Relaxed structures: I4/mmm Rb2HgO2(101) on P63/mmc MoTe2(0001)

3 cells of Rb2HgO2(101) on 8 of MoTe2(0001), with [1-3-1] along [5-4-10]; the film is strained by +0.2% and −4.4% in the plane and +3.8% along its normal. The learned potential PET-MAD placed the film on the substrate, for up to three pairs of terminations. DFT then relaxed up to 6 Å on each side of the interface, with the rest of the substrate held and the rest of the film rigid, and the same atoms of each slab alone.

The interface (15 Hg, 32 Mo, 30 O, 30 Rb and 64 Te atoms), relaxed in r2SCAN+rVV10:
171
Lattice="-1.7729 9.2123 0 -8.8645 -3.0708 0 0 0 60.48" pbc="T T F"
Te -7.097 -2.047 6.83
Te -8.87 1.024 6.83
Te -5.324 1.024 6.83
Te -1.778 1.024 6.83
Te -7.097 4.094 6.83
Te -3.551 4.094 6.83
Te -5.324 7.165 6.83
Te -1.778 7.165 6.83
Mo -8.871 -1.023 8.619
Mo -5.326 -1.023 8.619
Mo -7.099 2.048 8.619
Mo -3.553 2.048 8.619
Mo -8.871 5.119 8.619
Mo -5.326 5.119 8.619
Mo -1.78 5.119 8.619
Mo -3.553 8.19 8.619
Te -7.098 -2.047 10.413
Te -8.87 1.024 10.413
Te -5.325 1.024 10.413
Te -1.779 1.024 10.413
Te -7.098 4.094 10.413
Te -3.552 4.094 10.413
Te -5.325 7.165 10.413
Te -1.779 7.165 10.413
Te -8.865 -1.024 13.891
Te -5.319 -1.024 13.891
Te -7.092 2.047 13.891
Te -3.546 2.047 13.891
Te -8.865 5.118 13.891
Te -5.319 5.118 13.891
Te -1.773 5.118 13.891
Te -3.546 8.189 13.891
Mo -7.092 -2.047 15.686
Mo -8.865 1.024 15.686
Mo -5.319 1.024 15.686
Mo -1.773 1.024 15.686
Mo -7.092 4.094 15.686
Mo -3.546 4.094 15.686
Mo -5.319 7.165 15.686
Mo -1.773 7.165 15.686
Te -8.865 -1.024 17.482
Te -5.319 -1.024 17.482
Te -7.092 2.047 17.482
Te -3.546 2.047 17.482
Te -8.865 5.118 17.482
Te -5.319 5.118 17.482
Te -1.773 5.118 17.482
Te -3.546 8.189 17.482
Te -7.092 -2.047 21.011
Te -8.865 1.024 21.011
Te -5.319 1.024 21.011
Te -1.773 1.024 21.011
Te -7.092 4.094 21.011
Te -3.546 4.094 21.011
Te -5.319 7.165 21.011
Te -1.773 7.165 21.011
Mo -8.865 -1.024 22.806
Mo -5.319 -1.024 22.806
Mo -7.092 2.047 22.806
Mo -3.546 2.047 22.806
Mo -8.865 5.118 22.806
Mo -5.319 5.118 22.806
Mo -1.773 5.118 22.806
Mo -3.546 8.189 22.806
Te -7.092 -2.047 24.601
Te -8.865 1.024 24.601
Te -5.319 1.024 24.601
Te -1.773 1.024 24.601
Te -7.092 4.094 24.601
Te -3.546 4.094 24.601
Te -5.319 7.165 24.601
Te -1.773 7.165 24.601
Te -8.849 -1.03 28.085
Te -5.314 -1.037 28.099
Te -7.078 2.042 28.108
Te -3.541 2.037 28.084
Te -8.844 5.11 28.084
Te -5.312 5.097 28.084
Te -1.767 5.097 28.097
Te -3.53 8.188 28.088
Mo -7.1 -2.069 29.892
Mo -8.854 1.001 29.889
Mo -5.293 1.017 29.893
Mo -1.764 1.044 29.881
Mo -7.083 4.103 29.9
Mo -3.559 4.071 29.89
Mo -5.304 7.136 29.872
Mo -1.744 7.161 29.872
Te -3.525 8.195 31.623
Te -5.3 -1.059 31.652
Te -8.857 -1.033 31.701
Te -7.078 2.04 31.671
Te -3.53 2.037 31.705
Te -8.86 5.107 31.704
Te -5.308 5.109 31.701
Te -1.782 5.105 31.652
Rb -5.602 0.491 34.931
Rb -9.12 2.513 34.939
Rb -3.86 7.566 35.047
O -0.765 0.467 35.598
O -4.297 2.549 35.619
O -7.838 4.589 35.625
Hg -8.734 -0.951 36.069
Hg -3.384 4.181 36.108
Hg -6.975 6.25 36.108
O -7.827 0.716 36.622
O -4.313 -1.292 36.674
O -2.467 5.832 36.681
Rb -2.906 0.901 37.46
Rb -6.451 2.934 37.454
Rb -9.99 4.99 37.463
Rb -6.158 -0.462 38.792
Rb -9.679 1.572 38.789
Rb -4.378 6.697 38.815
O -1.189 -0.346 39.475
O -4.735 1.702 39.476
O -8.276 3.747 39.476
Hg -0.383 1.313 40.139
Hg -3.929 3.36 40.139
Hg -7.475 5.407 40.139
O -8.542 -0.119 40.917
O -3.223 4.999 40.917
O -6.769 7.046 40.917
Rb -3.442 -0.034 41.435
Rb -6.988 2.013 41.435
Rb -1.669 7.131 41.435
Rb -6.728 -1.342 42.918
Rb -1.409 3.776 42.918
Rb -4.955 5.823 42.918
O -5.178 0.792 43.438
O -8.724 2.839 43.438
O -3.405 7.957 43.438
Hg -0.922 0.38 44.217
Hg -4.467 2.428 44.217
Hg -8.013 4.475 44.217
O -9.08 -1.052 44.995
O -3.761 4.066 44.995
O -7.307 6.114 44.995
Rb -3.98 -0.966 45.514
Rb -7.526 1.081 45.514
Rb -2.207 6.199 45.514
Rb -7.266 -2.274 46.996
Rb -1.948 2.844 46.996
Rb -5.494 4.891 46.996
O -5.716 -0.14 47.516
O -9.262 1.907 47.516
O -3.943 7.025 47.516
Hg -5.006 1.495 48.295
Hg -8.551 3.543 48.295
Hg -3.233 8.661 48.295
O -0.655 1.117 48.942
O -4.201 3.164 48.942
O -7.747 5.211 48.942
Rb -8.111 0.186 49.66
Rb -2.792 5.304 49.66
Rb -6.338 7.351 49.66
Rb -2.492 1.917 50.971
Rb -6.038 3.964 50.971
Rb -9.584 6.011 50.971
O -6.45 -1.052 51.904
O -1.132 4.066 51.904
O -4.677 6.113 51.904
Hg -5.545 0.637 52.386
Hg -9.09 2.684 52.386
Hg -3.772 7.802 52.386
O -1.104 0.261 52.776
O -4.649 2.308 52.776
O -8.195 4.355 52.776
Rb -8.671 -0.794 53.63
Rb -3.352 4.324 53.63
Rb -6.898 6.371 53.63

The strained slab of I4/mmm Rb2HgO2(101) alone (15 Hg, 30 O and 30 Rb atoms), relaxed in r2SCAN+rVV10:
75
Lattice="-1.7729 9.2123 0 -8.8645 -3.0708 0 0 0 32" pbc="T T F"
Rb -5.574 0.488 6.646
Rb -9.122 2.537 6.646
Rb -3.803 7.652 6.649
O -0.758 0.48 7.441
O -4.303 2.528 7.442
O -7.85 4.575 7.442
Hg -8.72 -0.93 7.861
Hg -3.402 4.188 7.864
Hg -6.948 6.235 7.864
O -4.255 -1.292 8.336
O -7.8 0.755 8.332
O -2.482 5.872 8.336
Rb -2.904 0.888 9.256
Rb -6.451 2.934 9.256
Rb -9.996 4.982 9.257
Rb -6.145 -0.472 10.56
Rb -9.689 1.574 10.559
Rb -4.372 6.692 10.562
O -1.197 -0.362 11.271
O -4.743 1.685 11.27
O -8.289 3.732 11.27
Hg -0.391 1.299 11.924
Hg -3.937 3.346 11.924
Hg -7.483 5.394 11.924
O -8.55 -0.133 12.702
O -3.231 4.985 12.702
O -6.777 7.032 12.702
Rb -3.45 -0.048 13.221
Rb -6.995 2 13.221
Rb -1.677 7.118 13.221
Rb -6.736 -1.355 14.703
Rb -1.417 3.763 14.703
Rb -4.963 5.81 14.703
O -5.186 0.779 15.223
O -8.732 2.826 15.223
O -3.413 7.944 15.223
Hg -0.93 0.367 16.002
Hg -4.475 2.414 16.002
Hg -8.021 4.461 16.002
O -9.088 -1.065 16.78
O -3.769 4.053 16.78
O -7.315 6.1 16.78
Rb -3.988 -0.98 17.299
Rb -7.534 1.068 17.299
Rb -2.215 6.185 17.299
Rb -7.274 -2.287 18.781
Rb -1.956 2.831 18.781
Rb -5.502 4.878 18.781
O -5.724 -0.153 19.301
O -9.27 1.894 19.301
O -3.951 7.012 19.301
Hg -5.014 1.482 20.08
Hg -8.559 3.529 20.08
Hg -3.241 8.647 20.08
O -0.663 1.104 20.727
O -4.209 3.151 20.727
O -7.755 5.198 20.727
Rb -8.119 0.172 21.445
Rb -2.8 5.29 21.445
Rb -6.346 7.337 21.445
Rb -2.5 1.903 22.756
Rb -6.046 3.951 22.756
Rb -9.592 5.998 22.756
O -6.458 -1.065 23.689
O -1.14 4.053 23.689
O -4.685 6.1 23.689
Hg -5.553 0.624 24.171
Hg -9.098 2.671 24.171
Hg -3.78 7.789 24.171
O -1.112 0.248 24.561
O -4.657 2.295 24.561
O -8.203 4.342 24.561
Rb -8.679 -0.807 25.415
Rb -3.36 4.311 25.415
Rb -6.906 6.358 25.415
